Relaxed structures: amorphous SiO2/HfO2 with an oxide layer of 50% Lu and 50% Zr

Each slab has the added oxide between SiO2 below and HfO2 above. Learned potentials melted, quenched and relaxed it. DFT then relaxed only its middle, for up to 12 steps.

A slab (Hf24Lu4O110Si24Zr4), relaxed in r2SCAN:
166
Lattice="10.5 0 0 0 10.5 0 0 0 29" pbc="T T F"
O 4.976 3.59 5.224
O 7.311 4.863 5.276
O 5.118 6.359 5.285
O 6.064 8.851 5.337
O 5.819 0.955 5.426
O 8.697 2.614 5.531
O 8.28 0.032 5.557
O 0.345 1.408 5.603
O 3.318 1.573 5.703
Si 5.746 4.946 5.741
O 3.46 8.271 5.94
Si 4.845 2.131 5.976
O 9.864 5.05 6.034
Si 5.002 7.804 6.014
Si 6.719 10.214 5.962
Si 9.296 1.217 6.107
Si 8.514 4.124 6.088
Si 1.825 1.175 6.281
O 1.703 10.051 6.286
O 1.164 7.209 6.492
Si 2.095 8.552 6.766
Si 0.31 5.913 7.066
O 5.679 4.941 7.374
O 5.481 2.404 7.487
O 1.847 2.175 7.569
O 7.958 3.794 7.585
O 5.318 7.782 7.614
O 6.62 9.999 7.599
O 9.252 0.925 7.736
O 1.253 4.799 7.798
Si 6.4 3.652 8.058
O 9.771 6.56 8.091
O 2.117 8.838 8.365
Si 1.799 3.466 8.547
Si 5.643 9.071 8.548
O 8.858 8.914 8.765
O 4.357 10.012 8.866
Si 8.901 0.053 9.012
O 0.371 3.08 9.3
Si 9.473 7.532 9.345
Si 2.928 9.659 9.537
O 6.373 3.703 9.646
O 2.891 3.214 9.742
O 7.567 0.494 9.835
O 2.354 0.609 10.043
O 6.353 8.7 9.956
O 10.104 0.179 10.106
O 8.673 6.576 10.413
O 0.093 8.153 10.392
Si 2.494 2.016 10.841
Si 10.415 3.196 10.829
O 3.204 8.861 10.923
Si 6.975 9.905 10.901
O 0.094 4.833 11.142
O 8.984 2.707 11.242
Si 10.029 9.481 11.194
Lu 7.155 3.628 11.543
O 1.141 2.442 11.652
Si 9.43 5.886 11.688
O 8.368 9.376 11.7
O 5.841 10.495 11.834
O 3.546 1.707 12.101
O 3.389 4.31 12.368
Zr 3.981 9.821 12.501
O 8.329 5.184 12.641
O 0.161 9.784 12.591
O 10.347 6.733 12.72
Lu 1.803 5.579 12.825
O 5.728 2.992 12.883
Si 4.161 3.063 12.978
O 5.073 8.576 13.543
O 2.448 9.632 13.76
O 0.463 4.382 13.975
Hf 9.176 9.925 13.966
O 9.374 1.311 14.263
O 2.46 6.744 14.388
O 3.643 2.927 14.573
Zr 9.595 5.861 14.573
O 9.028 7.781 14.686
O 7.298 9.61 14.723
Lu 0.467 2.446 14.805
Si 5.725 9.265 14.851
O 4.814 0.092 15.144
Si 1.623 9.76 15.126
O 0.062 9.537 15.371
O 1.866 0.876 15.504
O 5.697 4.148 15.822
O 8.01 5.723 15.811
Si 4.169 3.725 15.917
O 5.758 8.196 16.083
O 0.474 5.947 16.192
Hf 2.456 6.737 16.296
Zr 7.888 7.868 16.333
O 2.303 8.954 16.394
O 3.259 4.922 16.458
Hf 3.594 0.721 16.575
O 0.124 3.031 16.824
O 3.916 2.6 17.119
Hf 6.821 4.843 17.307
O 7.454 9.471 17.617
O 9.292 7.284 17.819
O 6.775 6.767 17.936
O 3.983 7.299 17.857
O 8.53 4.027 18.015
O 4.566 10.236 18
Zr 0.159 4.997 18.084
O 9.88 0.145 18.154
Lu 0.381 8.737 18.241
O 2.16 0.819 18.282
Hf 5.661 8.509 18.282
Hf 0.427 1.859 18.387
O 1.51 6.604 18.354
O 5.803 3.681 18.63
O 1.669 3.666 18.842
Hf 3.778 3.504 19.21
Hf 8.23 10.282 19.428
O 7.165 1.42 19.623
Hf 3.041 7.086 19.597
O 1.969 8.901 19.633
Hf 8.249 6.906 19.654
Hf 3.337 10.396 19.651
Hf 7.742 3.323 19.774
O 9.91 5.479 19.91
O 7.029 8.613 19.867
O 9.759 2.115 19.972
O 4.026 5.318 19.989
O 4.463 8.668 20.046
O 9.654 8.726 20.04
O 4.174 1.761 20.06
O 7.226 5.276 20.057
O 3.279 0.036 21.694
O 8.528 0.035 21.693
O 3.279 3.527 21.702
O 8.53 3.523 21.701
O 3.282 7.02 21.696
O 8.529 7.025 21.697
O 0.552 0.027 21.89
O 5.802 0.022 21.894
O 0.555 3.525 21.9
O 5.805 3.522 21.89
O 0.552 7.022 21.894
O 5.803 7.018 21.897
Hf 4.686 1.772 22.182
Hf 9.936 1.775 22.185
Hf 4.687 5.269 22.188
Hf 9.938 5.272 22.188
Hf 4.692 8.771 22.184
Hf 9.94 8.775 22.18
Hf 2.023 0.027 23.278
Hf 7.275 0.024 23.279
Hf 2.023 3.524 23.288
Hf 7.27 3.52 23.283
Hf 2.025 7.022 23.279
Hf 7.275 7.019 23.282
O 3.316 8.776 23.649
O 8.567 8.776 23.65
O 0.871 1.772 23.712
O 3.313 1.775 23.656
O 6.119 1.772 23.708
O 8.562 1.772 23.657
O 0.874 5.276 23.714
O 3.314 5.274 23.66
O 6.122 5.268 23.712
O 8.562 5.274 23.656
O 0.877 8.775 23.702
O 6.128 8.77 23.708

A slab (Hf24Lu4O110Si24Zr4), relaxed in r2SCAN:
166
Lattice="10.5 0 0 0 10.5 0 0 0 30" pbc="T T F"
O 4.485 0.013 5.221
O 4.401 7.62 5.283
O 4.502 2.638 5.767
Si 3.951 9.093 5.82
O 2.312 8.982 5.861
O 3.802 5.15 5.963
Si 5.057 1.201 6.218
O 6.688 1.162 6.383
O 2.048 3.235 6.595
Si 3.596 3.694 6.611
Si 4.222 6.594 6.564
O 0.42 6.954 6.998
Si 1.615 8.083 7.07
O 10.227 4.294 7.22
O 8.996 0.065 7.27
O 5.656 6.439 7.306
O 4.698 9.013 7.283
O 8.428 6.353 7.496
O 2.917 7.122 7.479
Si 7.608 0.792 7.699
O 4.47 0.941 7.735
Si 0.862 3.185 7.695
Si 9.959 5.845 7.737
O 0.477 1.61 7.878
O 0.916 9.347 7.871
Si 10.395 0.1 8.132
O 4.059 3.789 8.159
Si 6.963 6.134 8.199
Si 5.059 10.08 8.431
O 6.933 4.547 8.489
O 8.03 2.126 8.57
O 6.671 10.283 8.598
O 1.39 3.783 9.122
Si 7.235 3.274 9.411
O 10.254 5.74 9.361
O 6.716 7.04 9.496
Si 4.384 3.472 9.721
O 10.013 10.391 9.703
O 5.787 2.603 9.803
O 4.467 9.879 9.869
Si 1.024 5.023 10.106
O 8.879 8.055 10.26
O 2.054 6.248 10.405
O 4.674 4.85 10.546
O 3.226 2.711 10.595
O 8.112 3.779 10.656
Si 7.526 7.378 10.847
Si 9.93 9.174 10.792
O 0.834 8.457 11.053
Si 3.911 9.772 11.388
O 1.067 4.179 11.504
Si 2.032 7.456 11.505
O 3.444 8.232 11.498
O 2.549 0.128 11.565
Lu 7.031 0.042 11.731
O 7.666 6.065 11.756
O 6.752 8.378 11.848
Si 2.363 3.259 11.893
Si 7.747 4.454 12.105
O 9.195 9.792 12.094
Si 4.801 4.89 12.191
O 5.042 10.397 12.343
O 7.677 1.943 12.379
O 6.193 4.092 12.55
O 3.462 4.106 12.75
O 4.874 6.327 12.844
O 1.77 2.129 12.901
Si 2.045 0.519 13.05
O 1.761 6.899 12.977
O 8.835 4.467 13.271
O 0.965 9.966 13.657
Zr 6.348 7.324 13.822
Si 8.087 1.62 13.877
O 7.359 0.11 14.051
O 3.18 0.287 14.185
O 9.602 1.149 14.191
O 8.319 7.747 14.234
Zr 9.41 9.464 14.202
Si 1.642 6.758 14.591
O 4.697 2.541 14.788
O 5.525 8.718 14.826
O 6.781 5.539 14.927
O 0.068 6.76 14.921
Zr 5.168 0.227 15.032
O 7.879 2.726 15.053
Zr 8.981 5.521 15.052
O 2.425 5.471 15.171
O 2.335 7.963 15.466
Lu 2.764 3.339 15.569
Hf 6.087 3.665 15.608
O 10.441 4.139 15.59
Hf 1.945 9.984 15.733
O 1.386 1.586 15.767
O 10.38 9.574 15.924
Hf 10.007 2.257 15.961
O 6.123 1.139 16.476
O 3.849 10.151 16.499
O 4.513 4.548 16.607
O 8.825 0.887 17.085
O 8.559 5.092 17.073
Lu 3.131 6.298 17.141
O 6.532 3.342 17.586
O 2.176 4.054 17.569
O 8.746 8.29 17.63
O 3.434 1.888 17.733
O 1.51 10.06 17.819
O 10.447 2.667 17.858
Lu 0.146 4.993 17.998
Hf 9.863 9.819 17.966
O 1.352 6.882 18.177
O 6.196 9.93 18.247
Hf 7.208 1.293 18.273
O 3.846 8.165 18.383
Hf 4.281 0.093 18.458
Hf 4.457 3.603 18.511
Hf 1.655 2.233 18.754
O 6.403 6.55 18.758
Hf 7.493 4.707 18.86
Hf 7.303 8.425 18.962
O 3.619 5.425 19.19
Hf 1.971 8.534 19.223
O 5.375 1.685 19.318
O 8.428 10.321 19.482
O 8.257 2.783 19.553
O 9.169 5.532 19.616
O 0.125 8.936 19.796
O 0.766 3.877 19.859
Hf 4.69 6.94 19.94
O 5.805 4.114 19.957
O 2.981 10.477 20.059
O 0.623 1.249 20.238
O 3.214 2.892 20.16
O 5.853 8.58 20.478
O 8.399 7.877 20.66
Hf 9.771 2.685 20.92
O 2.896 7.772 20.902
Hf 5.013 2.477 21.362
Hf 2.177 4.324 21.363
Hf 9.48 9.654 21.441
Hf 9.591 6.224 21.512
O 5.678 0.597 21.639
O 5.558 6.333 21.617
O 1.133 5.967 21.783
Hf 2.037 0.876 22.018
O 9.226 4.301 22.065
Hf 6.899 7.919 22.1
O 9.185 1.133 22.161
O 1.284 2.804 22.191
O 3.918 4.428 22.293
O 0.751 9.931 22.322
O 6.706 3.008 22.356
O 10.165 7.842 22.57
Hf 1.756 8 22.574
O 7.841 9.598 22.717
O 3.753 1.619 22.842
O 7.962 6.341 22.806
Hf 7.475 1.257 23.276
Hf 4.56 6.141 23.316
O 2.873 9.732 23.274
Hf 4.793 10.184 23.256
O 5.358 8.212 23.426
Hf 7.599 4.384 23.491
O 2.806 6.873 23.818
O 5.945 5.143 24.29
O 6.032 0.565 24.446
O 8.197 2.728 24.395

A slab (Hf24Lu4O110Si24Zr4), relaxed in r2SCAN:
166
Lattice="10.5 0 0 0 10.5 0 0 0 29" pbc="T T F"
O 0.985 2.749 5.139
O 1.237 5.369 5.266
O 4.037 5.784 5.337
O 2.121 0.061 5.513
O 10.129 0.573 5.514
O 2.299 7.861 5.491
O 9.185 4.072 5.722
Si 1.067 1.28 5.848
Si 0.334 4.105 5.837
O 6.572 4.59 5.825
Si 2.515 6.272 5.814
O 8.583 8.67 5.819
O 7.373 2.01 5.901
O 6.233 7.219 5.885
Si 5.492 5.781 6.151
Si 7.741 3.559 6.353
Si 1.964 9.177 6.388
Si 9.562 9.841 6.427
O 6.373 9.893 6.358
Si 7.108 8.425 6.518
Si 7.122 0.737 6.916
O 0.416 9.106 6.938
O 8.574 0.166 7.444
O 1.441 1.63 7.417
O 0.587 4.054 7.437
O 2.531 6.176 7.432
O 5.068 5.57 7.711
O 2.905 9.26 7.714
O 7.752 3.458 8.008
O 3.155 3.699 7.982
O 7.347 8.009 8.077
O 6.284 1.317 8.173
Si 1.657 3.068 8.154
Si 3.575 5.255 8.266
Si 6.855 2.566 9.051
Si 2.739 9.263 9.342
O 5.516 3.371 9.521
Si 7.702 8.48 9.602
O 9.276 8.919 9.603
O 1.399 2.786 9.694
O 1.448 8.311 9.726
O 3.73 5.363 9.876
O 4.166 8.851 9.964
O 6.659 9.603 10.101
O 2.367 0.113 10.202
O 7.759 2.211 10.299
Si 0.07 8.63 10.525
Si 4.684 4.217 10.592
O 7.672 7.275 10.759
Si 5.269 9.551 10.992
Si 1.942 3.153 11.157
O 3.605 3.216 11.353
O 10.254 7.339 11.469
O 0.282 9.909 11.527
O 4.781 0.492 11.578
O 1.326 4.536 11.561
O 5.708 4.901 11.604
Si 1.687 0.197 11.687
Si 8.796 6.758 11.886
Lu 7.711 3.323 12.01
O 8.626 5.2 12.009
O 1.704 1.788 12.06
O 5.481 8.594 12.232
Lu 5.954 6.703 12.691
O 5.973 2.583 13.094
O 2.417 10.13 13.055
Zr 4.093 1.382 13.224
Lu 1.94 5.532 13.252
O 8.275 7.409 13.332
O 3.895 6.589 13.535
O 8.91 2.819 13.63
O 0.015 5.991 14.028
O 1.386 3.653 14.065
O 6.226 5.134 14.243
O 4.009 3.4 14.282
Si 5.61 3.622 14.272
O 5.141 0.497 14.649
Hf 9.984 4.05 14.576
O 2.736 1.292 15.077
Si 3.64 6.754 15.15
Hf 9.311 7.162 15.101
Hf 1.902 9.979 15.166
O 0.207 0.491 15.533
O 2.528 5.619 15.453
O 3.27 8.355 15.454
O 8.088 0.613 15.576
O 6.339 3.225 15.686
O 8.644 5.273 15.672
Zr 2.425 3.206 15.817
O 0.395 8.331 15.778
Zr 6.281 1.126 16.073
O 4.953 6.532 16.067
Hf 6.67 5.449 16.242
O 7.54 7.45 16.162
Si 9.416 0.495 16.445
O 0.388 3.622 16.362
O 3.907 3.602 17.115
O 2.206 9.908 17.293
Lu 4.158 8.653 17.527
O 9.265 9.698 17.478
O 6.168 10.002 17.452
O 9.397 1.598 17.681
O 1.922 2.1 17.769
O 5.78 2.036 17.912
O 9.527 7.213 17.896
O 2.425 7.311 17.929
Hf 0.738 8.44 17.889
Hf 7.666 8.352 18.026
O 6.148 4.577 18.127
O 5.884 7.462 18.166
Hf 0.135 3.192 18.279
Si 4.795 3.391 18.443
O 8.995 4.285 18.714
Hf 2.254 0.704 19.105
O 0.966 4.807 19.167
O 4.067 10.182 19.176
O 0.63 9.942 19.313
Hf 5.903 0.63 19.368
O 4.117 4.729 19.388
Zr 9.223 0.499 19.503
Hf 9.603 5.935 19.463
Hf 2.502 6.038 19.472
Hf 5.761 6.056 19.509
O 7.606 9.741 19.581
O 4.352 2.266 19.758
O 7.733 6.93 19.796
O 7.678 1.787 19.945
O 0.516 1.947 19.917
O 0.741 7.265 19.9
O 4.155 7.235 19.982
O 9.432 0.798 21.549
O 2.422 0.795 21.556
O 5.931 0.798 21.554
O 2.42 6.047 21.558
O 5.929 6.052 21.554
O 9.427 6.051 21.56
O 5.927 3.323 21.746
O 9.426 3.325 21.748
O 5.934 8.575 21.744
O 2.425 3.319 21.756
O 2.435 8.572 21.753
O 9.437 8.573 21.753
Hf 0.673 2.205 22.039
Hf 4.177 2.207 22.041
Hf 7.679 2.207 22.035
Hf 0.683 7.455 22.046
Hf 4.184 7.458 22.04
Hf 7.683 7.458 22.04
Hf 2.425 4.79 23.141
Hf 5.928 4.792 23.135
Hf 9.426 4.791 23.141
Hf 2.435 10.041 23.141
Hf 5.936 10.04 23.136
Hf 9.437 10.043 23.137
O 0.678 0.83 23.511
O 4.18 0.832 23.509
O 7.688 0.832 23.505
O 0.677 6.08 23.518
O 4.176 6.082 23.507
O 7.674 6.084 23.513
O 0.672 3.639 23.568
O 4.179 3.643 23.566
O 7.675 3.641 23.564
O 0.688 8.888 23.573
O 4.19 8.89 23.568
O 7.683 8.891 23.566

A slab (Hf24Lu4O110Si24Zr4), relaxed in r2SCAN:
166
Lattice="10.5 0 0 0 10.5 0 0 0 29" pbc="T T F"
O 5.09 1.649 5.175
O 2.459 2.173 5.191
O 3.092 10.142 5.158
O 7.808 2.2 5.44
O 2.63 7.328 5.465
Si 3.602 1.123 5.661
O 6.095 4.151 5.702
O 10.441 2.784 5.755
O 2.141 4.635 5.848
O 9.418 0.23 5.919
Si 6.279 2.517 5.892
O 0.182 6.115 5.911
Si 3.26 8.761 6.008
Si 1.507 3.139 6.088
Si 9.194 1.832 6.217
Si 1.749 6.162 6.241
O 4.846 8.746 6.232
O 8.343 5.433 6.348
O 9.32 8.074 6.475
O 6.265 6.781 6.647
Si 6.777 5.261 6.692
Si 9.443 6.507 6.847
O 7.219 9.412 6.77
Si 8.832 9.543 6.871
Si 6.088 8.315 7.138
O 3.617 1.126 7.291
O 6.202 2.205 7.491
O 2.619 8.9 7.486
O 1.699 2.822 7.682
O 8.988 1.961 7.841
O 1.749 6.509 7.848
O 6.53 4.688 8.192
Si 3.077 2.262 8.319
O 4.138 3.494 8.419
O 9.324 9.931 8.37
O 9.465 6.393 8.478
Si 5.746 3.326 8.569
Si 2.61 7.685 8.56
O 5.972 8.357 8.77
O 3.969 6.852 8.874
Si 9.322 0.887 9.049
O 0.282 1.11 9.717
O 2.872 1.584 9.748
O 1.845 8.239 9.823
Si 5.077 7.502 9.857
Si 9.567 5.859 10.005
O 8.243 0.874 10.231
O 6.114 3.52 10.189
O 10.489 4.556 10.26
O 8.118 5.372 10.518
Si 1.613 1.103 10.617
O 5.75 6.284 10.643
O 4.217 8.49 10.887
Si 6.627 4.917 10.957
O 10.081 7.063 11.047
Si 2.613 8.734 11.153
O 2.032 10.232 11.342
O 6.215 1.024 11.762
Si 7.845 1.194 11.778
O 1.319 2.191 11.793
O 8.507 2.69 12.026
Zr 10.287 3.527 11.989
O 1.971 7.769 12.287
Si 0.519 7.018 12.369
O 4.17 2.508 12.637
O 6.652 4.735 12.562
O 0.743 5.411 12.671
Si 5.073 1.223 12.883
O 8.42 0.313 12.994
O 3.989 10.46 13.116
Lu 2.411 2.572 13.714
O 10.439 7.457 13.838
O 0.366 3.26 13.949
O 5.918 1.25 14.319
Zr 7.097 4.71 14.504
O 1.648 9.886 14.612
Si 3.242 10.256 14.573
Zr 0.437 5.24 14.725
O 9.044 5.001 14.77
O 2.555 4.408 14.856
Lu 8.041 0.705 15.002
O 5.162 3.901 14.972
O 3.345 1.306 15.213
O 6.672 6.424 15.216
O 3.98 9.173 15.424
Zr 0.435 8.583 15.565
Si 3.915 4.648 15.705
O 7.428 2.776 15.841
O 9.42 9.749 15.958
Hf 5.246 2.052 16.07
O 1.039 6.624 16.072
Lu 5.501 7.95 16.072
O 4.046 6.139 16.23
O 6.798 9.894 16.23
O 3.945 3.563 16.965
O 1.287 8.57 17.654
O 3.91 1.035 17.803
O 8.847 1.08 17.827
O 6.268 1.686 17.751
O 9.196 4.659 17.788
Lu 2.509 6.574 17.76
O 9.181 7.853 17.75
Hf 8.058 9.611 17.791
O 1.578 4.459 17.909
O 6.615 4.657 17.927
O 6.628 7.853 17.93
O 3.947 8.317 17.876
O 1.336 1.094 17.97
Hf 7.931 2.935 18.031
Hf 2.573 2.717 18.285
Hf 7.992 6.247 18.314
Hf 2.736 9.928 18.335
O 4.211 6.197 19.259
Hf 5.329 1.1 19.433
Hf 10.369 1.069 19.384
Hf 0.108 4.608 19.358
Hf 0.046 8.086 19.385
Hf 5.25 8.07 19.433
O 9.434 2.877 19.515
Hf 5.35 4.589 19.482
O 9.407 9.768 19.501
O 4.128 2.927 19.579
O 6.673 9.918 19.566
O 1.413 6.473 19.72
O 9.397 6.318 19.75
O 4.137 9.891 19.811
O 6.744 2.84 19.885
O 1.399 2.853 19.921
O 6.693 6.327 19.941
O 1.433 9.812 19.901
O 0.3 1.117 21.52
O 5.55 1.112 21.532
O 0.296 4.612 21.521
O 5.545 4.606 21.534
O 0.298 8.114 21.522
O 5.547 8.103 21.533
O 2.829 1.111 21.716
O 8.078 1.109 21.726
O 2.825 4.616 21.718
O 8.072 4.607 21.734
O 2.827 8.114 21.718
O 8.076 8.109 21.729
Hf 1.712 2.863 21.999
Hf 6.961 2.857 22.02
Hf 1.711 6.364 22.002
Hf 6.961 6.358 22.02
Hf 1.712 9.864 22.002
Hf 6.964 9.859 22.016
Hf 4.296 1.11 23.113
Hf 9.553 1.11 23.111
Hf 4.294 4.611 23.114
Hf 9.553 4.608 23.113
Hf 4.294 8.11 23.114
Hf 9.551 8.11 23.112
O 0.348 2.863 23.478
O 3.149 2.862 23.529
O 5.591 2.857 23.493
O 8.406 2.857 23.546
O 0.347 6.361 23.479
O 3.149 6.364 23.534
O 5.592 6.355 23.493
O 8.407 6.361 23.542
O 0.346 9.865 23.477
O 3.148 9.862 23.536
O 5.59 9.859 23.483
O 8.405 9.861 23.542

A slab (Hf24Lu4O110Si24Zr4), relaxed in r2SCAN:
166
Lattice="10.5 0 0 0 10.5 0 0 0 29" pbc="T T F"
O 4.387 8.602 5.167
O 2.157 7.042 5.307
O 7.006 9.18 5.332
O 1.742 9.541 5.385
O 4.971 0.527 5.577
O 9.665 8.575 5.594
Si 2.89 8.423 5.742
Si 5.517 9.542 5.883
O 5.868 2.868 6.021
O 2.182 4.626 6.046
O 10.315 5.756 5.986
O 10.125 0.453 6.114
O 7.888 6.806 6.09
O 8.047 4.34 6.191
Si 8.16 8.385 6.165
Si 0.329 9.527 6.204
O 3.144 2.26 6.329
Si 1.388 6 6.284
Si 4.702 1.822 6.488
O 0.4 2.81 6.505
Si 8.85 5.644 6.655
Si 1.938 3.24 6.809
Si 7.188 3.207 6.913
Si 9.874 1.693 7.086
O 8.286 2.009 7.068
O 3.113 8.473 7.359
O 5.635 9.435 7.497
O 0.643 9.047 7.742
O 1.496 6.551 7.815
O 8.072 8.752 7.76
O 4.987 1.571 8.08
O 8.966 5.626 8.278
Si 1.843 8.073 8.283
O 1.97 3.516 8.394
O 6.578 3.609 8.383
O 10.328 1.296 8.571
Si 6.776 9.222 8.623
Si 5.38 2.811 9.094
O 4.338 4.012 9.239
O 6.82 -0.001 9.601
O 6.303 8.015 9.568
Si 2.801 3.854 9.742
O 1.726 0.278 9.816
O 2.293 8.256 9.832
Si 8.779 5.404 9.858
Si 0.199 0.783 10.046
O 9.109 3.883 10.255
O 7.281 5.749 10.397
O 4.178 10.15 10.432
O 5.584 2.032 10.507
Si 2.623 9.692 10.548
Si 5.6 0.417 10.599
O 2.502 5.217 10.568
O 9.73 6.458 10.698
O 2.829 2.603 10.753
O 9.719 10.256 10.771
Si 6.578 7.129 10.871
O 0.322 2.075 11.069
Si 9.532 2.966 11.535
O 5.167 6.828 11.568
O 7.785 7.966 11.761
O 8.373 2.002 12.065
Si 9.216 7.157 12.071
O 2.128 9.618 12.099
O 6.143 10.418 12.064
Zr 3.458 5.919 12.187
Lu 8.444 10.479 12.437
Zr 2.671 2.34 12.695
O 10.147 3.931 12.691
O 10.349 8.183 12.659
O 3.072 4.173 13.125
O 8.742 6.085 13.169
O 2.392 7.328 13.241
Si 1.371 8.622 13.17
O 4.284 1.324 13.292
Si 5.421 0.226 13.562
Si 9.333 4.727 13.866
O 4.618 5.925 13.991
O 1.397 1.72 14.084
O 4.874 9.347 14.186
O 6.748 0.692 14.322
O 9.279 0.432 14.425
O 8.121 3.797 14.376
O 1.238 9.373 14.58
O 10.361 5.213 14.976
Zr 4.342 7.583 14.963
Hf 7.959 2.019 15.265
Zr 0.519 0.675 15.373
Lu 4.955 4.484 15.629
O 9.842 2.353 16.018
O 6.243 2.869 16.013
O 2.992 3.716 16.096
Lu 1.521 5.285 16.062
O 2.774 7.122 16.113
O 5.511 6.707 16.302
O 1.261 1.364 17.46
O 7.933 1.418 17.508
O 0.843 6.634 17.738
O 4.374 9.034 17.716
O 0.928 9.22 17.733
O 8.211 9.225 17.739
O 4.506 1.508 17.769
O 0.957 3.995 17.785
O 4.763 4.151 17.801
O 8.232 6.652 17.767
Lu 6.435 7.924 17.843
Hf 2.837 2.688 17.929
O 8.077 3.898 17.914
Hf 2.591 8.026 17.945
Hf 9.747 2.7 17.988
Hf 6.294 2.641 18.075
Hf 9.744 7.884 18.255
O 2.954 6.431 19.126
Hf 4.529 0.014 19.245
Hf 8.009 0.041 19.241
Hf 1.081 0.107 19.278
O 9.809 1.193 19.332
Hf 8.038 5.334 19.309
O 6.192 6.424 19.328
Hf 0.988 5.295 19.361
Hf 4.6 5.263 19.421
O 2.77 1.188 19.52
O 6.296 1.163 19.496
O 2.788 3.914 19.691
O 9.802 6.479 19.739
O 2.706 9.157 19.735
O 6.295 9.197 19.7
O 6.3 3.903 19.814
O 9.852 3.95 19.765
O 9.792 9.196 19.809
O 1.039 5.071 21.432
O 4.54 5.071 21.433
O 8.041 5.068 21.433
O 1.047 10.322 21.428
O 4.546 10.317 21.428
O 8.041 10.32 21.431
O 1.04 2.545 21.626
O 4.543 2.543 21.619
O 8.038 2.543 21.623
O 1.037 7.794 21.627
O 4.54 7.792 21.629
O 8.044 7.79 21.62
Hf 2.791 3.661 21.912
Hf 6.289 3.662 21.914
Hf 9.789 3.66 21.914
Hf 2.79 8.908 21.911
Hf 6.293 8.908 21.913
Hf 9.79 8.91 21.912
Hf 1.042 1.073 23.012
Hf 4.543 1.073 23.01
Hf 8.039 1.075 23.015
Hf 1.036 6.323 23.017
Hf 4.537 6.322 23.019
Hf 8.041 6.324 23.016
O 2.794 2.219 23.435
O 6.288 2.223 23.442
O 9.788 2.223 23.441
O 2.788 5.027 23.388
O 6.287 5.03 23.389
O 9.788 5.03 23.387
O 2.784 7.469 23.441
O 6.293 7.471 23.44
O 9.786 7.475 23.447
O 2.795 10.277 23.383
O 6.294 10.28 23.385
O 9.794 10.283 23.38
